Relaxed structures from a DFT study of W on Mo's site beside a vacancy of Se in free-standing monolayer 2H-MoSe2

They can include metastable forms and reference structures, such as a clean host or a free molecule. Learned potentials proposed many of the starting structures, and made any amorphous part.

A slab (Mo35Se71W, charge +2, net moment 4 μB), relaxed in r2SCAN+rVV10:
107
Lattice="19.822 0 0 -9.911 17.1663 0 0 0 19" pbc="T T F"
Se 3.37 1.903 7.771
Se 16.452 1.903 7.77
Se -1.66 4.793 7.825
Se 1.661 4.791 7.827
Se -8.272 16.194 7.821
Se 8.273 16.194 7.821
Se 0 1.924 7.854
Se 6.627 1.911 7.883
Se 9.911 1.905 7.893
Se 13.195 1.911 7.882
Se 4.97 4.773 7.876
Se 8.265 4.774 7.897
Se 11.557 4.774 7.896
Se 14.852 4.773 7.876
Se -3.314 7.636 7.885
Se 0 7.646 7.868
Se 3.314 7.635 7.885
Se 6.615 7.636 7.904
Se 9.911 7.632 7.906
Se 13.207 7.636 7.904
Se -4.963 10.491 7.9
Se -1.657 10.491 7.897
Se 1.658 10.491 7.897
Se 4.963 10.491 7.9
Se 8.26 10.491 7.907
Se 11.562 10.491 7.907
Se -6.617 13.347 7.888
Se -3.303 13.347 7.894
Se 0 13.346 7.893
Se 3.304 13.347 7.894
Se 6.617 13.347 7.888
Se 9.911 13.344 7.894
Se -4.952 16.203 7.874
Se -1.649 16.209 7.887
Se 1.649 16.209 7.887
Se 4.953 16.203 7.874
W 0.001 0.01 9.438
Mo 1.762 2.81 9.41
Mo 18.059 2.813 9.408
Mo 3.278 0.034 9.491
Mo 6.604 0.002 9.537
Mo 13.218 0.002 9.537
Mo 16.545 0.035 9.491
Mo 4.943 2.85 9.524
Mo 14.879 2.85 9.523
Mo 0 5.727 9.504
Mo 3.303 5.709 9.523
Mo 16.519 5.71 9.523
Mo -1.65 8.569 9.545
Mo 1.65 8.569 9.545
Mo -8.264 14.324 9.541
Mo -4.967 14.303 9.543
Mo 4.968 14.304 9.543
Mo 8.264 14.324 9.541
Mo 8.265 2.864 9.553
Mo 11.557 2.864 9.553
Mo 6.607 5.718 9.554
Mo 9.911 5.723 9.564
Mo 13.215 5.719 9.554
Mo -4.955 8.583 9.558
Mo 4.955 8.583 9.559
Mo 8.264 8.586 9.568
Mo 11.558 8.586 9.568
Mo -3.311 11.442 9.558
Mo 0 11.44 9.555
Mo 3.312 11.442 9.558
Mo 9.911 11.447 9.565
Mo -6.609 11.453 9.562
Mo 6.609 11.453 9.562
Mo -1.65 14.306 9.551
Mo 1.651 14.306 9.551
Mo 0 17.162 9.551
Se -1.624 4.677 11.128
Se 1.624 4.676 11.128
Se 3.262 1.898 11.184
Se 6.594 1.908 11.195
Se 9.911 1.902 11.215
Se 13.228 1.908 11.195
Se 16.56 1.899 11.184
Se 4.943 4.753 11.193
Se 8.255 4.766 11.22
Se 11.567 4.766 11.22
Se 14.88 4.753 11.192
Se -3.296 7.604 11.203
Se 0 7.603 11.198
Se 3.296 7.604 11.203
Se 6.605 7.626 11.219
Se 9.911 7.628 11.23
Se 13.218 7.626 11.219
Se -4.957 10.49 11.222
Se -1.654 10.479 11.21
Se 1.654 10.479 11.21
Se 4.957 10.49 11.222
Se 8.257 10.498 11.226
Se 11.565 10.498 11.226
Se 0 13.35 11.213
Se -6.62 13.375 11.212
Se -3.31 13.358 11.209
Se 3.311 13.359 11.209
Se 6.62 13.375 11.212
Se 9.911 13.372 11.207
Se -4.99 16.231 11.174
Se -1.662 16.216 11.208
Se 1.662 16.216 11.208
Se 4.991 16.231 11.174
Se -8.303 16.298 11.154
Se 8.304 16.298 11.154

A slab (Mo35Se71W, charge +2, net moment 6 μB), relaxed in r2SCAN+rVV10:
107
Lattice="19.822 0 0 -9.911 17.1663 0 0 0 19" pbc="T T F"
Se 3.384 1.876 7.791
Se 16.438 1.876 7.789
Se -1.66 4.854 7.793
Se 1.661 4.855 7.794
Se -8.192 16.157 7.777
Se 8.193 16.158 7.778
Se 0 1.901 7.928
Se 6.638 1.908 7.877
Se 9.911 1.906 7.889
Se 13.185 1.908 7.877
Se 4.972 4.779 7.868
Se 8.268 4.77 7.894
Se 11.554 4.77 7.894
Se 14.85 4.779 7.868
Se 6.614 7.634 7.894
Se 9.911 7.628 7.894
Se 13.208 7.634 7.894
Se -3.319 7.655 7.879
Se 0 7.683 7.867
Se 3.32 7.655 7.879
Se -4.955 10.49 7.889
Se -1.654 10.505 7.893
Se 1.655 10.505 7.894
Se 4.956 10.491 7.889
Se 8.257 10.478 7.892
Se 11.565 10.478 7.892
Se -6.595 13.323 7.876
Se -3.293 13.342 7.892
Se 3.294 13.343 7.892
Se 6.596 13.324 7.875
Se 9.912 13.324 7.862
Se 0.001 13.352 7.894
Se -4.911 16.186 7.862
Se -1.639 16.207 7.893
Se 1.64 16.208 7.892
Se 4.912 16.187 7.862
Mo 1.763 2.925 9.377
Mo 18.057 2.925 9.377
W 9.913 17.028 9.357
Mo 6.612 0.002 9.539
Mo 13.211 0.002 9.539
Mo 4.955 2.854 9.512
Mo 14.867 2.854 9.512
Mo -3.296 5.724 9.513
Mo 3.297 5.724 9.514
Mo 6.608 5.721 9.546
Mo 13.215 5.721 9.546
Mo 0 5.756 9.494
Mo -1.657 8.589 9.541
Mo 1.658 8.589 9.542
Mo 9.911 11.44 9.543
Mo -8.258 14.31 9.507
Mo -4.956 14.299 9.537
Mo 4.957 14.299 9.537
Mo 8.259 14.31 9.507
Mo -6.583 17.148 9.486
Mo 6.584 17.149 9.486
Mo 9.911 0.006 9.556
Mo 8.268 2.859 9.551
Mo 11.554 2.859 9.551
Mo 9.911 5.727 9.557
Mo -4.96 8.59 9.552
Mo 4.96 8.591 9.552
Mo 8.265 8.578 9.557
Mo 11.558 8.579 9.557
Mo -6.604 11.437 9.55
Mo -3.309 11.442 9.556
Mo 3.31 11.442 9.556
Mo 6.605 11.437 9.55
Mo 0 11.45 9.557
Mo -1.648 14.303 9.556
Mo 1.649 14.303 9.556
Se 3.252 1.9 11.135
Se 16.57 1.9 11.136
Se -1.621 4.723 11.139
Se 1.622 4.724 11.138
Se -8.294 16.269 11.131
Se 8.296 16.27 11.129
Se 6.595 1.912 11.194
Se 9.911 1.909 11.22
Se 13.228 1.912 11.194
Se 4.94 4.758 11.18
Se 8.256 4.768 11.212
Se 11.566 4.768 11.212
Se 14.882 4.758 11.179
Se -3.303 7.616 11.195
Se 0 7.631 11.187
Se 3.304 7.616 11.195
Se 6.607 7.625 11.212
Se 9.911 7.628 11.223
Se 13.216 7.625 11.212
Se -4.958 10.49 11.219
Se -1.654 10.489 11.213
Se 1.655 10.489 11.213
Se 4.959 10.491 11.219
Se 8.262 10.492 11.211
Se 11.561 10.492 11.211
Se -6.623 13.362 11.191
Se -3.31 13.353 11.211
Se 0.001 13.353 11.221
Se 3.311 13.353 11.21
Se 6.624 13.363 11.191
Se 9.911 13.366 11.175
Se -4.962 16.214 11.182
Se -1.655 16.216 11.211
Se 1.656 16.216 11.211
Se 4.963 16.214 11.182

A slab (Mo35Se71W, charge +2, net moment 2 μB), relaxed in r2SCAN+rVV10:
107
Lattice="19.822 0 0 -9.911 17.1663 0 0 0 19" pbc="T T F"
Se -0.001 1.91 7.723
Se 3.291 1.933 7.87
Se 6.604 1.915 7.927
Se 9.91 1.914 7.947
Se 13.216 1.915 7.929
Se 16.528 1.934 7.869
Se -1.665 4.739 7.874
Se 1.663 4.738 7.876
Se 4.957 4.772 7.928
Se 14.863 4.772 7.928
Se -3.309 7.622 7.932
Se -0.001 7.623 7.915
Se 3.307 7.622 7.931
Se -4.962 10.487 7.95
Se -1.656 10.486 7.937
Se 1.654 10.487 7.938
Se -3.308 13.349 7.936
Se 3.307 13.35 7.937
Se 9.91 13.346 7.929
Se -6.617 13.35 7.932
Se 0 13.351 7.939
Se 6.616 13.351 7.932
Se -8.285 16.212 7.863
Se -4.959 16.214 7.909
Se -1.653 16.216 7.934
Se 1.652 16.216 7.935
Se 4.957 16.215 7.91
Se 8.285 16.212 7.864
Se 8.259 4.773 7.95
Se 11.562 4.773 7.95
Se 6.609 7.63 7.952
Se 9.91 7.631 7.96
Se 13.211 7.63 7.952
Se 4.961 10.487 7.951
Se 8.26 10.49 7.953
Se 11.56 10.49 7.953
Mo 3.268 0.028 9.527
Mo 16.553 0.03 9.527
W 0 0.117 9.455
Mo -1.556 2.795 9.474
Mo 1.553 2.793 9.476
Mo -0.001 5.674 9.534
Mo 6.591 0.007 9.583
Mo 9.91 0 9.598
Mo 13.228 0.007 9.584
Mo 4.934 2.861 9.575
Mo 8.247 2.863 9.603
Mo 11.573 2.863 9.604
Mo 14.887 2.862 9.575
Mo -3.293 5.7 9.577
Mo 3.291 5.701 9.577
Mo 6.598 5.718 9.607
Mo 9.91 5.719 9.616
Mo 13.222 5.718 9.607
Mo -4.951 8.573 9.607
Mo -1.651 8.566 9.587
Mo 1.649 8.565 9.587
Mo 4.949 8.572 9.607
Mo 8.256 8.586 9.617
Mo 11.564 8.586 9.617
Mo -3.305 11.444 9.601
Mo -0.001 11.437 9.596
Mo 3.304 11.444 9.602
Mo -6.614 11.454 9.607
Mo 6.613 11.455 9.608
Mo 9.91 11.455 9.609
Mo -4.969 14.315 9.585
Mo -1.658 14.308 9.594
Mo 1.657 14.309 9.595
Mo 4.968 14.316 9.586
Mo 8.273 14.327 9.576
Mo 11.547 14.327 9.575
Se 3.189 1.909 11.186
Se 6.573 1.905 11.25
Se 16.633 1.91 11.186
Se -1.595 4.655 11.186
Se 1.593 4.655 11.186
Se -0.001 7.573 11.224
Se -5.004 16.241 11.219
Se 5.003 16.243 11.22
Se -8.33 16.328 11.178
Se 8.33 16.33 11.178
Se 9.91 1.907 11.259
Se 13.247 1.906 11.25
Se 4.928 4.752 11.251
Se 8.249 4.763 11.27
Se 11.571 4.763 11.271
Se 14.892 4.753 11.251
Se -3.286 7.598 11.252
Se 3.284 7.598 11.253
Se 6.598 7.624 11.272
Se 9.91 7.63 11.277
Se 13.223 7.624 11.272
Se -4.955 10.491 11.263
Se -1.651 10.475 11.253
Se 1.649 10.475 11.253
Se 4.954 10.491 11.263
Se 8.258 10.502 11.274
Se 11.562 10.502 11.273
Se -6.626 13.386 11.251
Se -3.317 13.361 11.252
Se -0.001 13.352 11.252
Se 3.316 13.362 11.253
Se 6.625 13.387 11.252
Se 9.911 13.385 11.253
Se -1.667 16.219 11.25
Se 1.665 16.219 11.251

A slab (Mo35Se71W), relaxed in r2SCAN+rVV10:
107
Lattice="19.822 0 0 -9.911 17.1663 0 0 0 19" pbc="T T F"
Se -0.001 1.91 7.719
Se 3.293 1.935 7.863
Se 6.605 1.917 7.932
Se 9.911 1.914 7.95
Se 13.216 1.917 7.931
Se 16.527 1.934 7.861
Se -1.664 4.74 7.868
Se 1.665 4.74 7.868
Se 4.962 4.775 7.929
Se 14.86 4.774 7.929
Se -3.309 7.622 7.935
Se 0 7.626 7.914
Se 3.309 7.622 7.935
Se -1.655 10.487 7.939
Se 1.655 10.488 7.939
Se -6.617 13.349 7.931
Se -3.307 13.349 7.938
Se 3.307 13.349 7.937
Se 6.616 13.349 7.93
Se 9.911 13.342 7.927
Se 0 13.351 7.939
Se -8.285 16.212 7.855
Se -4.956 16.213 7.908
Se -1.652 16.216 7.936
Se 1.651 16.216 7.936
Se 4.955 16.214 7.906
Se 8.286 16.212 7.855
Se 8.261 4.773 7.958
Se 11.561 4.773 7.958
Se 6.611 7.631 7.959
Se 9.911 7.631 7.968
Se 13.211 7.631 7.959
Se -4.961 10.487 7.953
Se 4.961 10.487 7.952
Se 8.26 10.487 7.958
Se 11.562 10.487 7.959
W 0 0.113 9.446
Mo 3.266 0.03 9.518
Mo 16.555 0.029 9.516
Mo -1.558 2.795 9.462
Mo 1.557 2.797 9.463
Mo 0 5.672 9.526
Mo 6.592 0.006 9.581
Mo 9.911 0.002 9.597
Mo 13.23 0.006 9.58
Mo 4.926 2.864 9.569
Mo 8.25 2.861 9.606
Mo 11.572 2.86 9.606
Mo 14.895 2.863 9.569
Mo -3.288 5.693 9.572
Mo 3.289 5.693 9.572
Mo 6.599 5.719 9.609
Mo 9.911 5.721 9.622
Mo 13.222 5.718 9.609
Mo -4.949 8.575 9.608
Mo -1.65 8.566 9.585
Mo 1.649 8.566 9.584
Mo 4.949 8.575 9.608
Mo 8.258 8.585 9.622
Mo 11.564 8.585 9.622
Mo -3.305 11.443 9.6
Mo 0 11.439 9.594
Mo 3.305 11.443 9.599
Mo -6.612 11.454 9.607
Mo 6.611 11.455 9.606
Mo 9.911 11.453 9.608
Mo -4.97 14.316 9.581
Mo -1.656 14.308 9.593
Mo 1.656 14.308 9.592
Mo 4.97 14.317 9.58
Mo 8.276 14.331 9.566
Mo 11.546 14.331 9.567
Se 3.184 1.908 11.176
Se 6.568 1.906 11.242
Se 13.253 1.906 11.242
Se 16.636 1.907 11.176
Se -1.591 4.652 11.176
Se 1.592 4.654 11.177
Se 4.926 4.752 11.245
Se 14.896 4.751 11.245
Se -3.283 7.593 11.245
Se 0 7.57 11.215
Se 3.282 7.594 11.245
Se -1.649 10.475 11.248
Se 1.649 10.475 11.247
Se -6.629 13.39 11.242
Se -3.317 13.363 11.246
Se 0 13.352 11.248
Se 3.317 13.363 11.245
Se 6.628 13.39 11.242
Se 9.911 13.387 11.242
Se -5.007 16.243 11.211
Se -1.667 16.219 11.245
Se 1.667 16.219 11.245
Se 5.007 16.243 11.21
Se -8.329 16.33 11.167
Se 8.329 16.329 11.166
Se 9.911 1.905 11.259
Se 8.249 4.761 11.27
Se 11.573 4.761 11.27
Se 6.596 7.625 11.271
Se 9.911 7.63 11.281
Se 13.226 7.624 11.272
Se -4.954 10.493 11.261
Se 4.953 10.493 11.26
Se 8.258 10.505 11.27
Se 11.563 10.504 11.271

A slab (Mo35Se71W, charge +1, net moment 1 μB), relaxed in r2SCAN+rVV10:
107
Lattice="19.822 0 0 -9.911 17.1663 0 0 0 19" pbc="T T F"
Se -0.003 1.908 7.74
Se 3.29 1.93 7.874
Se 6.6 1.912 7.925
Se 9.911 1.913 7.938
Se 13.224 1.914 7.93
Se 16.53 1.93 7.875
Se -1.661 4.736 7.878
Se 1.66 4.734 7.878
Se 4.954 4.771 7.924
Se 8.26 4.769 7.94
Se 11.563 4.767 7.942
Se 14.865 4.771 7.929
Se -3.307 7.617 7.929
Se -0.002 7.622 7.916
Se 3.307 7.619 7.928
Se 6.606 7.628 7.94
Se 9.91 7.632 7.945
Se 13.217 7.629 7.942
Se -4.961 10.49 7.94
Se -1.652 10.486 7.931
Se 1.653 10.486 7.931
Se 4.959 10.492 7.941
Se 8.262 10.494 7.943
Se 11.56 10.491 7.943
Se -3.309 13.349 7.93
Se -6.616 13.354 7.929
Se 0 13.353 7.931
Se 3.312 13.353 7.932
Se 6.617 13.355 7.931
Se 9.909 13.355 7.93
Se -8.289 16.213 7.875
Se -4.96 16.216 7.908
Se -1.65 16.216 7.929
Se 1.654 16.215 7.931
Se 4.961 16.22 7.915
Se 8.29 16.216 7.877
Mo 3.27 0.025 9.531
Mo 16.557 0.027 9.536
W 0.002 0.116 9.473
Mo -1.564 2.797 9.48
Mo 1.558 2.795 9.48
Mo 0.001 5.673 9.536
Mo 6.595 0.002 9.578
Mo 9.912 0.004 9.591
Mo 13.226 0.006 9.583
Mo 4.932 2.864 9.572
Mo 8.248 2.86 9.594
Mo 11.573 2.858 9.596
Mo 14.894 2.865 9.578
Mo -3.289 5.694 9.576
Mo 3.287 5.696 9.573
Mo 6.601 5.716 9.595
Mo 9.912 5.723 9.601
Mo 13.219 5.718 9.598
Mo -4.948 8.578 9.597
Mo -1.653 8.568 9.583
Mo 1.652 8.566 9.582
Mo 4.951 8.577 9.595
Mo 8.254 8.585 9.602
Mo 11.566 8.583 9.602
Mo -3.303 11.441 9.592
Mo 0.002 11.442 9.588
Mo 3.301 11.444 9.592
Mo 6.614 11.453 9.598
Mo 9.912 11.457 9.6
Mo 13.207 11.453 9.597
Mo -8.271 14.324 9.578
Mo -4.967 14.318 9.58
Mo -1.659 14.307 9.587
Mo 1.658 14.306 9.589
Mo 4.97 14.319 9.584
Mo 8.271 14.327 9.579
Se 3.196 1.908 11.188
Se 6.575 1.905 11.241
Se 13.247 1.908 11.245
Se 16.63 1.909 11.194
Se -1.592 4.659 11.189
Se 1.594 4.656 11.188
Se 4.932 4.757 11.243
Se 14.887 4.759 11.247
Se -3.288 7.599 11.245
Se -0.001 7.579 11.218
Se 3.288 7.6 11.242
Se -1.647 10.478 11.244
Se 1.648 10.476 11.244
Se -6.62 13.381 11.246
Se -3.315 13.358 11.243
Se -0.001 13.353 11.244
Se 3.316 13.36 11.245
Se 6.622 13.38 11.248
Se 9.911 13.38 11.249
Se -4.997 16.239 11.218
Se -1.662 16.218 11.242
Se 1.662 16.216 11.244
Se 4.999 16.242 11.222
Se -8.324 16.32 11.185
Se 8.329 16.324 11.188
Se 9.909 1.908 11.251
Se 8.253 4.764 11.255
Se 11.567 4.763 11.257
Se 6.599 7.624 11.256
Se 9.909 7.631 11.26
Se 13.224 7.626 11.258
Se -4.955 10.493 11.252
Se 4.953 10.493 11.251
Se 8.26 10.498 11.259
Se 11.562 10.497 11.259

A slab (Mo35Se71W, charge +1, net moment 3 μB), relaxed in r2SCAN+rVV10:
107
Lattice="19.822 0 0 -9.911 17.1663 0 0 0 19" pbc="T T F"
Se -0.001 1.924 7.834
Se 3.364 1.906 7.775
Se 16.457 1.905 7.774
Se -1.662 4.789 7.818
Se 1.661 4.787 7.819
Se -8.276 16.193 7.822
Se 8.277 16.194 7.823
Se 6.624 1.909 7.878
Se 9.91 1.909 7.891
Se 13.197 1.909 7.878
Se 4.97 4.777 7.875
Se 8.267 4.773 7.895
Se 11.554 4.773 7.895
Se 14.851 4.777 7.874
Se -3.316 7.635 7.883
Se 0 7.642 7.87
Se 3.316 7.635 7.884
Se 6.612 7.635 7.903
Se 9.91 7.636 7.907
Se 13.208 7.636 7.903
Se -4.963 10.495 7.901
Se -1.655 10.489 7.895
Se 1.655 10.489 7.896
Se 4.963 10.494 7.901
Se 8.263 10.491 7.908
Se 11.558 10.491 7.907
Se -6.615 13.346 7.889
Se -3.306 13.346 7.892
Se 0 13.349 7.893
Se 3.306 13.346 7.893
Se 6.615 13.347 7.889
Se 9.911 13.346 7.893
Se -4.952 16.207 7.87
Se -1.647 16.208 7.885
Se 1.647 16.208 7.885
Se 4.952 16.207 7.87
W 0.002 0.025 9.436
Mo 1.742 2.814 9.405
Mo 18.078 2.817 9.404
Mo 3.275 0.031 9.486
Mo 6.606 0.001 9.533
Mo 9.911 0 9.547
Mo 13.215 0.001 9.533
Mo 16.547 0.031 9.486
Mo 4.945 2.853 9.519
Mo 8.26 2.862 9.549
Mo 11.561 2.862 9.549
Mo 14.876 2.853 9.518
Mo 0 5.714 9.499
Mo 3.297 5.708 9.519
Mo 16.524 5.708 9.519
Mo -1.654 8.568 9.542
Mo 1.653 8.568 9.542
Mo -8.264 14.322 9.539
Mo -4.966 14.309 9.54
Mo -1.655 14.304 9.548
Mo 1.655 14.304 9.548
Mo 4.966 14.309 9.541
Mo 8.264 14.322 9.539
Mo 6.61 5.718 9.551
Mo 9.911 5.726 9.562
Mo 13.211 5.718 9.551
Mo -4.955 8.586 9.556
Mo 4.955 8.585 9.557
Mo 8.26 8.585 9.567
Mo 11.562 8.586 9.567
Mo -3.307 11.441 9.555
Mo 0 11.442 9.552
Mo 3.307 11.441 9.556
Mo 6.613 11.451 9.561
Mo 9.911 11.451 9.565
Mo 13.208 11.451 9.561
Se -1.623 4.672 11.125
Se 1.622 4.671 11.125
Se -8.305 16.299 11.149
Se 8.307 16.3 11.148
Se 3.259 1.9 11.17
Se 6.591 1.906 11.191
Se 9.911 1.905 11.208
Se 13.23 1.907 11.191
Se 16.562 1.901 11.169
Se 4.941 4.755 11.186
Se 8.257 4.764 11.215
Se 11.565 4.764 11.215
Se 14.88 4.755 11.185
Se -3.297 7.603 11.198
Se 0 7.598 11.189
Se 3.296 7.602 11.199
Se 6.601 7.624 11.217
Se 9.911 7.631 11.226
Se 13.22 7.624 11.216
Se -4.957 10.493 11.217
Se -1.651 10.477 11.206
Se 1.651 10.477 11.207
Se 4.956 10.493 11.218
Se 8.259 10.497 11.225
Se 11.562 10.497 11.224
Se -6.617 13.375 11.207
Se -3.313 13.358 11.205
Se 0 13.353 11.208
Se 3.313 13.358 11.205
Se 6.617 13.376 11.208
Se 9.911 13.376 11.205
Se -4.991 16.235 11.169
Se -1.66 16.215 11.201
Se 1.66 16.215 11.201
Se 4.991 16.236 11.169

A slab (Mo35Se71W, charge +1, net moment 1 μB), relaxed in r2SCAN+rVV10:
107
Lattice="19.822 0 0 -9.911 17.1663 0 0 0 19" pbc="T T F"
Se 0.002 1.91 7.722
Se 3.292 1.934 7.861
Se 6.605 1.919 7.93
Se 9.913 1.913 7.948
Se 13.215 1.916 7.929
Se 16.531 1.937 7.868
Se -1.665 4.736 7.875
Se 1.664 4.742 7.87
Se 4.961 4.772 7.929
Se 14.865 4.771 7.929
Se -3.307 7.622 7.933
Se 0.002 7.623 7.913
Se 3.305 7.621 7.934
Se -1.657 10.486 7.938
Se 1.655 10.489 7.938
Se 4.962 10.486 7.949
Se -6.619 13.349 7.929
Se 0.002 13.349 7.938
Se 3.305 13.349 7.936
Se 9.913 13.343 7.925
Se -3.306 13.351 7.935
Se 6.617 13.352 7.929
Se -8.284 16.214 7.854
Se -4.956 16.213 7.909
Se -1.654 16.215 7.934
Se 1.652 16.218 7.935
Se 4.959 16.213 7.906
Se 8.283 16.212 7.855
Se 8.258 4.772 7.954
Se 11.562 4.775 7.955
Se 6.61 7.632 7.956
Se 9.912 7.629 7.963
Se 13.21 7.629 7.956
Se -4.959 10.485 7.95
Se 8.258 10.488 7.954
Se 11.562 10.49 7.954
W 0 0.111 9.446
Mo 3.266 0.031 9.52
Mo 16.553 0.032 9.52
Mo -1.551 2.792 9.474
Mo 1.56 2.798 9.464
Mo -0.002 5.673 9.53
Mo 6.593 0.009 9.581
Mo 9.908 -0.001 9.597
Mo 13.233 0.005 9.581
Mo 4.924 2.861 9.571
Mo 8.252 2.86 9.605
Mo 11.573 2.864 9.605
Mo 14.89 2.861 9.572
Mo -3.29 5.699 9.576
Mo 3.291 5.694 9.574
Mo 6.599 5.72 9.608
Mo 9.908 5.719 9.619
Mo 13.227 5.716 9.609
Mo -1.646 8.564 9.585
Mo 1.648 8.569 9.586
Mo 4.947 8.574 9.607
Mo 8.26 8.584 9.619
Mo 11.564 8.588 9.619
Mo 14.87 8.571 9.607
Mo -3.305 11.446 9.599
Mo -0.002 11.437 9.594
Mo 3.309 11.442 9.599
Mo -6.609 11.454 9.605
Mo 6.61 11.458 9.605
Mo 9.909 11.452 9.606
Mo -8.276 14.334 9.567
Mo -4.972 14.313 9.581
Mo -1.653 14.307 9.593
Mo 1.656 14.311 9.592
Mo 4.968 14.314 9.581
Mo 8.277 14.329 9.568
Se 3.183 1.908 11.181
Se 6.57 1.908 11.245
Se 13.249 1.904 11.246
Se 16.635 1.909 11.182
Se -1.593 4.654 11.183
Se 1.593 4.655 11.179
Se 14.897 4.75 11.249
Se 4.928 4.75 11.248
Se -3.282 7.598 11.249
Se 0.002 7.571 11.22
Se 3.281 7.595 11.248
Se -1.652 10.474 11.249
Se 1.651 10.478 11.249
Se -6.63 13.388 11.244
Se -3.316 13.365 11.247
Se 0.002 13.351 11.249
Se 3.315 13.362 11.247
Se 6.628 13.391 11.244
Se 9.912 13.385 11.243
Se -5.006 16.242 11.212
Se -1.669 16.217 11.247
Se 1.667 16.221 11.247
Se 5.007 16.24 11.214
Se -8.33 16.332 11.171
Se 8.328 16.328 11.169
Se 9.913 1.904 11.259
Se 8.247 4.761 11.271
Se 11.573 4.764 11.27
Se 6.597 7.627 11.27
Se 9.912 7.629 11.278
Se 13.223 7.624 11.271
Se -4.952 10.491 11.26
Se 4.956 10.491 11.261
Se 8.256 10.503 11.269
Se 11.564 10.506 11.27

A slab (Mo35Se71W), relaxed in HSE06:
107
Lattice="19.6876 0 0 -9.8438 17.05 0 0 0 19" pbc="T T F"
Se 0 1.902 7.736
Se 3.27 1.923 7.873
Se 6.56 1.904 7.937
Se 13.127 1.904 7.937
Se 16.417 1.923 7.872
Se -1.654 4.707 7.877
Se 1.654 4.707 7.877
Se 4.928 4.742 7.934
Se 14.76 4.742 7.934
Se -3.286 7.57 7.939
Se 0 7.574 7.919
Se 3.286 7.57 7.939
Se -1.644 10.417 7.942
Se 1.643 10.417 7.942
Se -6.572 13.26 7.936
Se -3.285 13.26 7.941
Se 0 13.261 7.943
Se 3.284 13.26 7.941
Se 6.571 13.26 7.936
Se 9.844 13.254 7.934
Se -8.227 16.101 7.865
Se -4.922 16.105 7.915
Se -1.641 16.107 7.94
Se 1.64 16.107 7.94
Se 4.922 16.105 7.915
Se 8.227 16.101 7.865
Se 9.844 1.902 7.952
Se 8.205 4.741 7.958
Se 11.483 4.741 7.958
Se 6.565 7.579 7.959
Se 9.844 7.579 7.966
Se 13.122 7.579 7.959
Se -4.927 10.417 7.954
Se 4.927 10.417 7.954
Se 8.204 10.417 7.958
Se 11.483 10.417 7.958
Mo 3.246 0.03 9.521
Mo 16.441 0.03 9.521
W 0 0.11 9.454
Mo -1.551 2.782 9.467
Mo 1.551 2.782 9.467
Mo 0 5.635 9.527
Mo 6.548 0.007 9.579
Mo 9.844 0.003 9.594
Mo 13.139 0.007 9.579
Mo 4.894 2.846 9.57
Mo 8.194 2.842 9.601
Mo 11.493 2.842 9.601
Mo 14.793 2.846 9.57
Mo 3.268 5.656 9.571
Mo 6.556 5.681 9.603
Mo 9.844 5.683 9.613
Mo 13.132 5.681 9.603
Mo 16.42 5.656 9.571
Mo -4.917 8.517 9.602
Mo -1.639 8.509 9.581
Mo 1.638 8.509 9.581
Mo 4.916 8.518 9.602
Mo 8.202 8.527 9.613
Mo 11.486 8.527 9.613
Mo -6.567 11.376 9.601
Mo -3.283 11.366 9.595
Mo 0 11.362 9.59
Mo 3.283 11.366 9.595
Mo 6.566 11.377 9.601
Mo 9.844 11.375 9.603
Mo -4.935 14.219 9.579
Mo -1.645 14.211 9.589
Mo 1.644 14.211 9.589
Mo 4.935 14.219 9.579
Mo 8.219 14.232 9.568
Mo 11.468 14.232 9.568
Se 3.167 1.896 11.173
Se 6.526 1.895 11.233
Se 9.844 1.893 11.247
Se 13.161 1.895 11.233
Se 16.52 1.896 11.173
Se -1.582 4.627 11.172
Se 1.582 4.627 11.172
Se 4.896 4.722 11.236
Se 14.791 4.722 11.236
Se -3.262 7.545 11.235
Se 0 7.522 11.207
Se 3.262 7.545 11.235
Se -4.92 10.421 11.248
Se -1.638 10.405 11.236
Se 1.638 10.405 11.236
Se 4.92 10.421 11.248
Se -6.582 13.296 11.233
Se -3.293 13.272 11.235
Se 0 13.262 11.237
Se 3.293 13.272 11.235
Se 6.582 13.296 11.233
Se 9.844 13.292 11.234
Se -4.97 16.132 11.204
Se -1.655 16.109 11.235
Se 1.654 16.109 11.235
Se 4.97 16.132 11.204
Se -8.266 16.213 11.168
Se 8.266 16.213 11.167
Se 8.194 4.731 11.256
Se 11.493 4.731 11.256
Se 6.553 7.574 11.257
Se 9.844 7.579 11.264
Se 13.134 7.574 11.257
Se 8.202 10.431 11.257
Se 11.485 10.431 11.257
